Relaxed structures: P4/mbm V3B2(100) on P42/mbc PdSe(001)

8 cells of V3B2(100) on 1 of PdSe(001), with [010] along [100]; the film is strained by +2.2% and −3.0% in the plane and +0.4% along its normal. The learned potential PET-MAD placed the film on the substrate, for up to three pairs of terminations. DFT then relaxed up to 6 Å on each side of the interface, with the rest of the substrate held and the rest of the film rigid, and the same atoms of each slab alone.

The interface (64 B, 84 Pd, 84 Se and 96 V atoms), relaxed in r2SCAN+rVV10:
328
Lattice="11.6486 0 0 0 11.6486 0 0 0 48" pbc="T T F"
Pd 10.362 0.346 6.583
Pd 1.305 11.258 6.597
Pd 8.45 2.613 6.949
Pd 3.193 8.982 6.961
Se 2.097 1.542 7.743
Se 1.117 4.652 7.672
Se 7.827 4.783 7.704
Se 3.822 6.82 7.725
Se 10.528 6.954 7.681
Se 9.543 10.087 7.745
Se 6.909 1.041 7.885
Pd 10.295 4.548 7.939
Se 4.728 10.583 7.86
Se 4.578 3.84 7.992
Pd 1.351 7.054 7.954
Se 7.072 7.784 7.99
Pd 7.15 10.222 8.034
Pd 4.485 1.405 8.053
Se 10.492 2.104 8.13
Se 1.147 9.497 8.137
Pd 2.668 4.202 9.539
Pd 8.984 7.452 9.541
Pd 8.55 1.649 9.64
Pd 6.356 4.334 9.623
Pd 5.296 7.303 9.631
Pd 3.091 9.992 9.632
Pd 0.622 1.546 9.71
Pd 11.021 10.093 9.71
Se 10.388 2.063 11.242
Se 4.518 3.783 11.163
Se 7.135 7.867 11.164
Se 1.26 9.584 11.242
Pd 4.521 1.325 11.34
Se 1.119 4.692 11.343
Se 10.53 6.956 11.345
Pd 7.124 10.322 11.348
Se 6.963 1.124 11.372
Pd 10.325 4.515 11.385
Pd 1.322 7.13 11.382
Se 4.683 10.523 11.362
Se 2.105 1.283 11.59
Se 7.883 4.546 11.553
Se 3.765 7.102 11.556
Se 9.54 10.367 11.592
Pd 10.135 0.525 13.124
Pd 7.484 2.697 13.124
Pd 1.66 3.127 13.124
Pd 4.311 5.299 13.124
Pd 7.338 6.35 13.124
Pd 9.989 8.522 13.124
Pd 4.165 8.951 13.124
Pd 1.513 11.123 13.124
Se 2.063 1.281 14.705
Se 7.888 4.544 14.705
Se 3.761 7.105 14.705
Se 9.585 10.368 14.705
Se 6.948 1.124 14.88
Pd 4.51 1.314 14.88
Pd 10.335 4.51 14.88
Se 1.124 4.7 14.88
Se 10.525 6.948 14.88
Pd 1.314 7.138 14.88
Pd 7.138 10.335 14.88
Se 4.7 10.525 14.88
Se 10.368 2.063 15.055
Se 4.544 3.761 15.055
Se 7.105 7.888 15.055
Se 1.281 9.585 15.055
Pd 0.525 1.513 16.636
Pd 8.522 1.66 16.636
Pd 2.697 4.165 16.636
Pd 6.35 4.311 16.636
Pd 5.299 7.338 16.636
Pd 8.951 7.484 16.636
Pd 3.127 9.989 16.636
Pd 11.123 10.135 16.636
Se 10.368 2.063 18.218
Se 4.544 3.761 18.218
Se 7.105 7.888 18.218
Se 1.281 9.585 18.218
Se 6.948 1.124 18.393
Pd 4.51 1.314 18.393
Pd 10.335 4.51 18.393
Se 1.124 4.7 18.393
Se 10.525 6.948 18.393
Pd 1.314 7.138 18.393
Pd 7.138 10.335 18.393
Se 4.7 10.525 18.393
Se 2.063 1.281 18.568
Se 7.888 4.544 18.568
Se 3.761 7.105 18.568
Se 9.585 10.368 18.568
Pd 10.135 0.525 20.149
Pd 7.484 2.697 20.149
Pd 1.66 3.127 20.149
Pd 4.311 5.299 20.149
Pd 7.338 6.35 20.149
Pd 9.989 8.522 20.149
Pd 4.165 8.951 20.149
Pd 1.513 11.123 20.149
Se 2.063 1.281 21.73
Se 7.888 4.544 21.73
Se 3.761 7.105 21.73
Se 9.585 10.368 21.73
Se 6.948 1.124 21.905
Pd 4.51 1.314 21.905
Pd 10.335 4.51 21.905
Se 1.124 4.7 21.905
Se 10.525 6.948 21.905
Pd 1.314 7.138 21.905
Pd 7.138 10.335 21.905
Se 4.7 10.525 21.905
Se 10.368 2.063 22.081
Se 4.544 3.761 22.081
Se 7.105 7.888 22.081
Se 1.281 9.585 22.081
Pd 0.525 1.513 23.662
Pd 8.522 1.66 23.662
Pd 2.697 4.165 23.662
Pd 6.35 4.311 23.662
Pd 5.299 7.338 23.662
Pd 8.951 7.484 23.662
Pd 3.127 9.989 23.662
Pd 11.123 10.135 23.662
Se 10.409 2.019 25.208
Pd 10.478 4.491 25.223
Se 4.544 3.837 25.292
Se 8.014 4.54 25.347
Se 10.631 6.923 25.292
Se 7.12 7.878 25.253
Se 1.295 9.684 25.276
Se 4.712 10.636 25.308
Pd 1.401 7.244 25.444
Pd 7.17 10.373 25.375
Se 6.958 1.209 25.471
Pd 4.502 1.405 25.483
Se 1.229 4.79 25.472
Se 9.6 10.291 25.605
Se 2.046 1.387 25.716
Se 3.81 7.226 25.699
Pd 8.008 2.774 27.045
Pd 7.998 6.302 27.017
Pd 10.309 0.432 27.104
Pd 10.216 8.434 27.125
Pd 4.632 9.117 27.163
Pd 2.014 3.389 27.266
Pd 4.317 5.298 27.253
Pd 1.533 11.173 27.264
Se 9.477 4.51 28
Se 6.333 10.594 28.084
Se 10.161 10.256 28.703
Pd 5.379 1.161 28.808
Se 4.513 7.313 28.836
Pd 2 7.192 28.855
Se 2.378 1.697 29.017
Se 7.916 1.472 29.181
Se 10.992 1.576 29.207
Se 11.117 7.157 29.181
Se 8.063 7.509 29.162
Pd 6.33 5.665 29.285
Pd 3.385 11.143 29.331
Se 1.531 9.617 29.371
Se 1.937 4.7 29.528
Se 5.064 3.55 29.781
Pd 8.194 3.89 30.04
Pd 11.021 3.931 30.013
Pd 8.062 9.821 29.986
Pd 5.306 9.594 30.095
B 5.143 0.181 30.82
B 8.082 5.965 30.845
B 10.956 5.988 30.843
B 8.065 0.193 30.867
B 11.014 0.265 30.882
B 5.096 6.102 30.95
B 2.205 6.18 30.868
B 2.248 0.187 30.955
V 0.862 1.859 31.125
V 3.73 1.876 31.147
V 9.541 7.677 31.149
V 6.568 1.934 31.189
V 9.543 1.873 31.187
V 6.623 7.674 31.23
V 3.662 7.755 31.155
V 0.776 7.857 31.163
V 3.682 4.698 31.817
V 0.788 10.543 31.891
V 9.598 10.63 31.937
V 6.546 4.745 31.965
V 0.835 4.8 31.982
V 9.545 4.803 32.041
V 3.682 10.588 32.015
V 6.625 10.638 32.033
B 2.264 3.069 32.375
B 8.064 3.108 32.367
B 11.011 3.108 32.362
B 2.261 8.918 32.418
B 5.155 8.911 32.371
B 8.088 8.927 32.356
B 10.974 8.928 32.374
B 5.141 3.064 32.451
V 5.148 0.835 32.979
V 2.251 0.853 32.996
V 8.082 0.872 32.973
V 11.009 0.877 32.978
V 2.255 6.687 32.972
V 5.141 6.691 33
V 8.063 6.677 32.957
V 10.991 6.681 32.963
B 2.27 4.393 33.588
B 5.134 4.398 33.6
B 8.053 4.409 33.601
B 11.003 4.403 33.61
B 2.232 10.224 33.615
B 5.158 10.22 33.62
B 8.101 10.234 33.595
B 10.998 10.233 33.595
V 0.805 2.735 34.015
V 3.701 2.719 34.031
V 6.609 2.732 34.032
V 9.533 2.739 34.023
V 0.786 8.552 34.025
V 3.7 8.559 34.041
V 6.623 8.563 34.026
V 9.535 8.561 34.021
V 0.804 5.631 34.797
V 3.702 5.631 34.79
V 6.606 5.627 34.797
V 9.531 5.633 34.797
V 3.702 11.449 34.804
V 0.793 11.455 34.8
V 6.624 11.459 34.803
V 9.54 11.462 34.798
B 2.25 1.488 35.208
B 5.161 1.484 35.206
B 8.076 1.489 35.202
B 10.991 1.494 35.203
B 2.247 7.315 35.204
B 5.163 7.316 35.208
B 8.076 7.31 35.198
B 10.987 7.31 35.199
V 2.249 3.768 35.833
V 5.158 3.766 35.838
V 8.074 3.767 35.83
V 10.99 3.767 35.831
V 2.247 9.59 35.839
V 5.165 9.592 35.836
V 8.078 9.592 35.829
V 10.986 9.59 35.832
B 2.251 0.202 36.475
B 5.163 0.202 36.475
B 8.075 0.202 36.475
B 10.987 0.202 36.475
B 2.251 6.026 36.475
B 5.163 6.026 36.475
B 8.075 6.026 36.475
B 10.987 6.026 36.475
V 0.795 1.881 36.864
V 3.707 1.881 36.864
V 6.619 1.881 36.864
V 9.531 1.881 36.864
V 0.795 7.706 36.864
V 3.707 7.706 36.864
V 6.619 7.706 36.864
V 9.531 7.706 36.864
V 0.795 4.792 37.661
V 3.708 4.792 37.661
V 6.62 4.792 37.661
V 9.532 4.792 37.661
V 0.795 10.616 37.661
V 3.708 10.616 37.661
V 6.62 10.616 37.661
V 9.532 10.616 37.661
B 2.251 3.119 38.061
B 5.163 3.119 38.061
B 8.075 3.119 38.061
B 10.988 3.119 38.061
B 2.251 8.944 38.061
B 5.163 8.944 38.061
B 8.075 8.944 38.061
B 10.988 8.944 38.061
V 2.252 0.835 38.684
V 5.164 0.835 38.684
V 8.076 0.835 38.684
V 10.988 0.835 38.684
V 2.252 6.659 38.684
V 5.164 6.659 38.684
V 8.076 6.659 38.684
V 10.988 6.659 38.684
B 2.25 4.436 39.361
B 5.162 4.436 39.361
B 8.075 4.436 39.361
B 10.987 4.436 39.361
B 2.25 10.261 39.361
B 5.162 10.261 39.361
B 8.075 10.261 39.361
B 10.987 10.261 39.361
V 0.796 2.771 39.735
V 3.708 2.771 39.735
V 6.62 2.771 39.735
V 9.532 2.771 39.735
V 0.796 8.595 39.735
V 3.708 8.595 39.735
V 6.62 8.595 39.735
V 9.532 8.595 39.735
V 0.797 5.673 40.506
V 3.709 5.673 40.506
V 6.621 5.673 40.506
V 9.533 5.673 40.506
V 0.797 11.498 40.506
V 3.709 11.498 40.506
V 6.621 11.498 40.506
V 9.533 11.498 40.506
B 2.251 1.475 40.791
B 5.164 1.475 40.791
B 8.076 1.475 40.791
B 10.988 1.475 40.791
B 2.251 7.3 40.791
B 5.164 7.3 40.791
B 8.076 7.3 40.791
B 10.988 7.3 40.791
V 2.251 3.563 41.475
V 5.163 3.563 41.475
V 8.075 3.563 41.475
V 10.988 3.563 41.475
V 2.251 9.388 41.475
V 5.163 9.388 41.475
V 8.075 9.388 41.475
V 10.988 9.388 41.475

The strained slab of P4/mbm V3B2(100) alone (64 B and 96 V atoms), relaxed in r2SCAN+rVV10:
160
Lattice="11.6486 0 0 0 11.6486 0 0 0 24" pbc="T T F"
B 2.259 0.224 6.724
B 5.171 0.224 6.724
B 8.084 0.224 6.724
B 10.996 0.224 6.724
B 2.259 6.048 6.724
B 5.171 6.048 6.724
B 8.084 6.048 6.724
B 10.996 6.048 6.724
V 0.803 1.749 7.003
V 3.715 1.749 7.003
V 6.628 1.749 7.003
V 9.54 1.749 7.003
V 0.803 7.573 7.003
V 3.715 7.573 7.003
V 6.628 7.573 7.003
V 9.54 7.573 7.003
V 0.803 4.774 7.659
V 3.715 4.774 7.659
V 6.627 4.774 7.659
V 9.54 4.774 7.659
V 0.803 10.598 7.659
V 3.715 10.598 7.659
V 6.627 10.598 7.659
V 9.54 10.598 7.659
B 2.259 3.075 8.106
B 5.171 3.075 8.106
B 8.084 3.075 8.106
B 10.996 3.075 8.106
B 2.259 8.899 8.106
B 5.171 8.899 8.106
B 8.084 8.899 8.106
B 10.996 8.899 8.106
V 2.259 0.867 8.786
V 5.171 0.867 8.786
V 8.084 0.867 8.786
V 10.996 0.867 8.786
V 2.259 6.692 8.786
V 5.171 6.692 8.786
V 8.084 6.692 8.786
V 10.996 6.692 8.786
B 2.259 4.402 9.331
B 5.171 4.402 9.331
B 8.084 4.402 9.331
B 10.996 4.402 9.331
B 2.259 10.227 9.331
B 5.171 10.227 9.331
B 8.084 10.227 9.331
B 10.996 10.227 9.331
V 0.803 2.752 9.8
V 3.715 2.752 9.8
V 6.628 2.752 9.8
V 9.54 2.752 9.8
V 0.803 8.577 9.8
V 3.715 8.577 9.8
V 6.628 8.577 9.8
V 9.54 8.577 9.8
V 0.803 5.629 10.562
V 3.715 5.629 10.562
V 6.628 5.629 10.562
V 9.54 5.629 10.562
V 0.803 11.453 10.562
V 3.715 11.453 10.562
V 6.628 11.453 10.562
V 9.54 11.453 10.562
B 2.259 1.501 10.981
B 5.171 1.501 10.981
B 8.084 1.501 10.981
B 10.996 1.501 10.981
B 2.259 7.325 10.981
B 5.171 7.325 10.981
B 8.084 7.325 10.981
B 10.996 7.325 10.981
V 2.259 3.776 11.6
V 5.172 3.776 11.6
V 8.084 3.776 11.6
V 10.996 3.776 11.6
V 2.259 9.6 11.6
V 5.172 9.6 11.6
V 8.084 9.6 11.6
V 10.996 9.6 11.6
B 2.259 0.21 12.243
B 5.171 0.21 12.243
B 8.083 0.21 12.243
B 10.996 0.21 12.243
B 2.259 6.034 12.243
B 5.171 6.034 12.243
B 8.083 6.034 12.243
B 10.996 6.034 12.243
V 0.803 1.889 12.631
V 3.715 1.889 12.631
V 6.628 1.889 12.631
V 9.54 1.889 12.631
V 0.803 7.714 12.631
V 3.715 7.714 12.631
V 6.628 7.714 12.631
V 9.54 7.714 12.631
V 0.804 4.799 13.428
V 3.716 4.799 13.428
V 6.628 4.799 13.428
V 9.54 4.799 13.428
V 0.804 10.624 13.428
V 3.716 10.624 13.428
V 6.628 10.624 13.428
V 9.54 10.624 13.428
B 2.26 3.127 13.828
B 5.172 3.127 13.828
B 8.084 3.127 13.828
B 10.996 3.127 13.828
B 2.26 8.951 13.828
B 5.172 8.951 13.828
B 8.084 8.951 13.828
B 10.996 8.951 13.828
V 2.26 0.843 14.452
V 5.172 0.843 14.452
V 8.084 0.843 14.452
V 10.996 0.843 14.452
V 2.26 6.667 14.452
V 5.172 6.667 14.452
V 8.084 6.667 14.452
V 10.996 6.667 14.452
B 2.259 4.444 15.128
B 5.171 4.444 15.128
B 8.083 4.444 15.128
B 10.995 4.444 15.128
B 2.259 10.269 15.128
B 5.171 10.269 15.128
B 8.083 10.269 15.128
B 10.995 10.269 15.128
V 0.804 2.779 15.503
V 3.716 2.779 15.503
V 6.628 2.779 15.503
V 9.54 2.779 15.503
V 0.804 8.603 15.503
V 3.716 8.603 15.503
V 6.628 8.603 15.503
V 9.54 8.603 15.503
V 0.805 5.681 16.274
V 3.717 5.681 16.274
V 6.629 5.681 16.274
V 9.542 5.681 16.274
V 0.805 11.506 16.274
V 3.717 11.506 16.274
V 6.629 11.506 16.274
V 9.542 11.506 16.274
B 2.26 1.483 16.559
B 5.172 1.483 16.559
B 8.084 1.483 16.559
B 10.996 1.483 16.559
B 2.26 7.307 16.559
B 5.172 7.307 16.559
B 8.084 7.307 16.559
B 10.996 7.307 16.559
V 2.26 3.571 17.243
V 5.172 3.571 17.243
V 8.084 3.571 17.243
V 10.996 3.571 17.243
V 2.26 9.395 17.243
V 5.172 9.395 17.243
V 8.084 9.395 17.243
V 10.996 9.395 17.243
